Relaxed structures: P42/mnm CrO2(100) on Fm-3m Pd(111)

5 cells of CrO2(100) on 10 of Pd(111), with [01-2] along [2-31]; the film is strained by +2.9% and −0.4% in the plane and −1.4% along its normal. The learned potential PET-MAD placed the film on the substrate, for up to three pairs of terminations. DFT then relaxed up to 6 Å on each side of the interface, with the rest of the substrate held and the rest of the film rigid, and the same atoms of each slab alone.

The interface (30 Cr, 60 O and 60 Pd atoms), relaxed in r2SCAN+rVV10:
150
Lattice="-1.3779 7.1597 0 -8.2673 -4.7731 0 0 0 40.32" pbc="T T F"
Pd -8.265 -1.592 7.361
Pd -5.509 -1.592 7.361
Pd -6.887 0.795 7.361
Pd -4.131 0.795 7.361
Pd -1.375 0.795 7.361
Pd -8.265 3.182 7.361
Pd -5.509 3.182 7.361
Pd -2.753 3.182 7.361
Pd -4.131 5.568 7.361
Pd -1.375 5.568 7.361
Pd -8.266 -3.185 9.616
Pd -6.888 -0.799 9.616
Pd -4.133 -0.799 9.616
Pd -8.266 1.588 9.616
Pd -5.511 1.588 9.616
Pd -2.755 1.588 9.616
Pd -6.888 3.974 9.616
Pd -4.133 3.974 9.616
Pd -1.377 3.975 9.616
Pd -2.755 6.361 9.616
Pd -6.889 -2.387 11.843
Pd -4.134 -2.387 11.843
Pd -8.267 0 11.843
Pd -5.511 0 11.843
Pd -2.756 0 11.843
Pd 0 0 11.843
Pd -6.889 2.387 11.843
Pd -4.134 2.387 11.843
Pd -1.378 2.387 11.843
Pd -2.756 4.773 11.843
Pd -6.894 -3.966 14.083
Pd -8.273 -1.579 14.084
Pd -5.517 -1.6 14.083
Pd -2.758 -1.593 14.059
Pd -6.882 0.804 14.088
Pd -4.146 0.797 14.088
Pd -1.373 0.797 14.073
Pd -5.525 3.179 14.099
Pd -2.753 3.182 14.071
Pd -1.37 5.574 14.077
Pd -8.277 -3.124 16.324
Pd -6.901 -0.77 16.315
Pd -4.14 -0.821 16.292
Pd -1.388 -0.788 16.281
Pd -8.274 1.633 16.323
Pd -2.756 1.592 16.291
Pd -4.123 3.96 16.287
Pd -1.373 4.028 16.325
Pd -5.528 -3.188 16.376
Pd -5.507 1.605 16.391
Pd -5.489 -0.018 18.518
Pd -2.773 -0.029 18.542
Pd -0.083 0.067 18.486
Pd -1.386 2.468 18.523
Pd -5.494 4.66 18.523
Pd -6.903 -2.363 18.625
Pd -8.328 0.044 18.596
Pd -4.128 2.287 18.625
Pd -2.789 4.817 18.556
Pd -6.937 2.369 18.706
O -7.814 1.138 20.332
O -2.697 2.519 20.255
O -5.732 -0.824 20.367
O -0.357 0.656 20.405
O -4.777 4.585 20.421
Cr -4.998 -2.237 21.402
Cr -7.219 -0.346 21.415
Cr -2.017 1.052 21.355
Cr -9.406 1.575 21.382
Cr -4.197 3.012 21.377
O -8.994 -0.154 22.044
O -5.959 3.205 22.046
O -6.787 -2.058 22.094
O -1.546 -0.631 22.062
O -3.78 1.286 22.055
O -4.136 -1.285 22.622
O -6.338 0.613 22.61
O -1.117 2.042 22.577
O -8.533 2.511 22.607
O -3.31 3.949 22.599
Cr -7.684 -3.017 23.49
Cr -4.635 0.337 23.511
Cr -6.843 2.244 23.503
Cr -1.615 3.65 23.487
Cr -3.799 5.585 23.496
O -5.979 -3.301 24.31
O -8.189 -1.401 24.303
O -2.938 0.044 24.31
O -5.147 1.955 24.312
O -2.11 5.283 24.303
O -5.565 -0.681 24.778
O -0.333 0.747 24.773
O -7.767 1.223 24.775
O -2.533 2.656 24.778
O -4.734 4.57 24.776
Cr -5.043 -2.286 25.648
Cr -7.249 -0.379 25.649
Cr -9.452 1.53 25.648
Cr -2.01 1.056 25.655
Cr -4.214 2.969 25.653
O -6.739 -1.995 26.489
O -1.503 -0.563 26.489
O -8.943 -0.086 26.489
O -3.707 1.346 26.489
O -5.912 3.255 26.489
O -4.12 -1.279 26.946
O -6.325 0.63 26.946
O -1.089 2.062 26.946
O -8.53 2.539 26.946
O -3.294 3.971 26.946
Cr -7.656 -3.006 27.804
Cr -4.624 0.335 27.804
Cr -6.829 2.244 27.804
Cr -1.593 3.676 27.804
Cr -3.798 5.585 27.804
O -5.955 -3.302 28.662
O -8.16 -1.392 28.662
O -2.924 0.04 28.662
O -5.128 1.949 28.662
O -2.097 5.29 28.662
O -5.542 -0.676 29.12
O -0.306 0.756 29.12
O -7.747 1.233 29.12
O -2.511 2.665 29.12
O -4.715 4.574 29.12
Cr -5.038 -2.29 29.978
Cr -7.242 -0.381 29.978
Cr -2.006 1.051 29.978
Cr -9.447 1.528 29.978
Cr -4.211 2.96 29.978
O -6.739 -1.995 30.836
O -1.503 -0.563 30.836
O -8.943 -0.086 30.836
O -3.707 1.346 30.836
O -5.912 3.255 30.836
O -4.12 -1.279 31.293
O -6.325 0.63 31.293
O -1.089 2.062 31.293
O -8.53 2.539 31.293
O -3.294 3.971 31.293
Cr -7.656 -3.006 32.151
Cr -4.624 0.335 32.151
Cr -6.829 2.244 32.151
Cr -1.593 3.676 32.151
Cr -3.798 5.585 32.151
O -5.955 -3.302 33.009
O -8.16 -1.392 33.009
O -2.924 0.04 33.009
O -5.128 1.949 33.009
O -2.097 5.29 33.009

The strained slab of P42/mnm CrO2(100) alone (30 Cr and 60 O atoms), relaxed in r2SCAN+rVV10:
90
Lattice="-1.3779 7.1597 0 -8.2673 -4.7731 0 0 0 25.6" pbc="T T F"
O -5.641 -1.035 6.482
O -0.405 0.397 6.482
O -7.846 0.874 6.482
O -2.61 2.306 6.482
O -4.815 4.216 6.482
Cr -4.877 -2.364 7.427
Cr -7.082 -0.455 7.428
Cr -1.846 0.977 7.427
Cr -9.287 1.454 7.427
Cr -4.051 2.886 7.428
O -6.744 -2.214 8.149
O -1.508 -0.782 8.149
O -8.949 -0.304 8.149
O -3.713 1.127 8.149
O -5.917 3.037 8.149
O -4.056 -1.439 8.674
O -6.26 0.47 8.674
O -1.025 1.902 8.674
O -8.465 2.379 8.674
O -3.229 3.811 8.674
Cr -7.577 -3.13 9.566
Cr -4.546 0.211 9.566
Cr -6.751 2.12 9.566
Cr -1.514 3.552 9.566
Cr -3.719 5.461 9.566
O -8.097 -1.524 10.39
O -2.861 -0.092 10.391
O -5.066 1.817 10.391
O -7.27 3.727 10.39
O -2.034 5.159 10.39
O -5.475 -0.814 10.853
O -0.239 0.618 10.852
O -7.68 1.095 10.852
O -2.443 2.527 10.853
O -4.648 4.436 10.853
Cr -4.95 -2.413 11.73
Cr -7.155 -0.504 11.73
Cr -1.919 0.928 11.73
Cr -9.359 1.405 11.73
Cr -4.123 2.837 11.73
O -6.648 -2.124 12.571
O -1.412 -0.692 12.571
O -8.852 -0.215 12.571
O -3.616 1.217 12.571
O -5.821 3.126 12.571
O -4.03 -1.408 13.029
O -6.234 0.501 13.029
O -0.999 1.933 13.029
O -8.439 2.41 13.029
O -3.203 3.842 13.029
Cr -7.565 -3.135 13.887
Cr -4.534 0.206 13.887
Cr -6.738 2.115 13.887
Cr -1.503 3.547 13.887
Cr -3.707 5.456 13.887
O -8.069 -1.521 14.745
O -2.833 -0.089 14.745
O -5.038 1.82 14.745
O -7.242 3.729 14.745
O -2.006 5.161 14.745
O -5.451 -0.805 15.202
O -0.215 0.627 15.202
O -7.656 1.104 15.202
O -2.42 2.536 15.202
O -4.624 4.445 15.202
Cr -4.947 -2.419 16.06
Cr -7.152 -0.51 16.06
Cr -1.916 0.922 16.06
Cr -9.356 1.399 16.06
Cr -4.12 2.831 16.06
O -6.648 -2.124 16.918
O -1.412 -0.692 16.918
O -8.852 -0.215 16.918
O -3.616 1.217 16.918
O -5.821 3.126 16.918
O -4.03 -1.408 17.376
O -6.234 0.501 17.376
O -0.999 1.933 17.376
O -8.439 2.41 17.376
O -3.203 3.842 17.376
Cr -7.565 -3.135 18.234
Cr -4.534 0.206 18.234
Cr -6.738 2.115 18.234
Cr -1.503 3.547 18.234
Cr -3.707 5.456 18.234
O -8.069 -1.521 19.092
O -2.833 -0.089 19.092
O -5.038 1.82 19.092
O -7.242 3.729 19.092
O -2.006 5.161 19.092
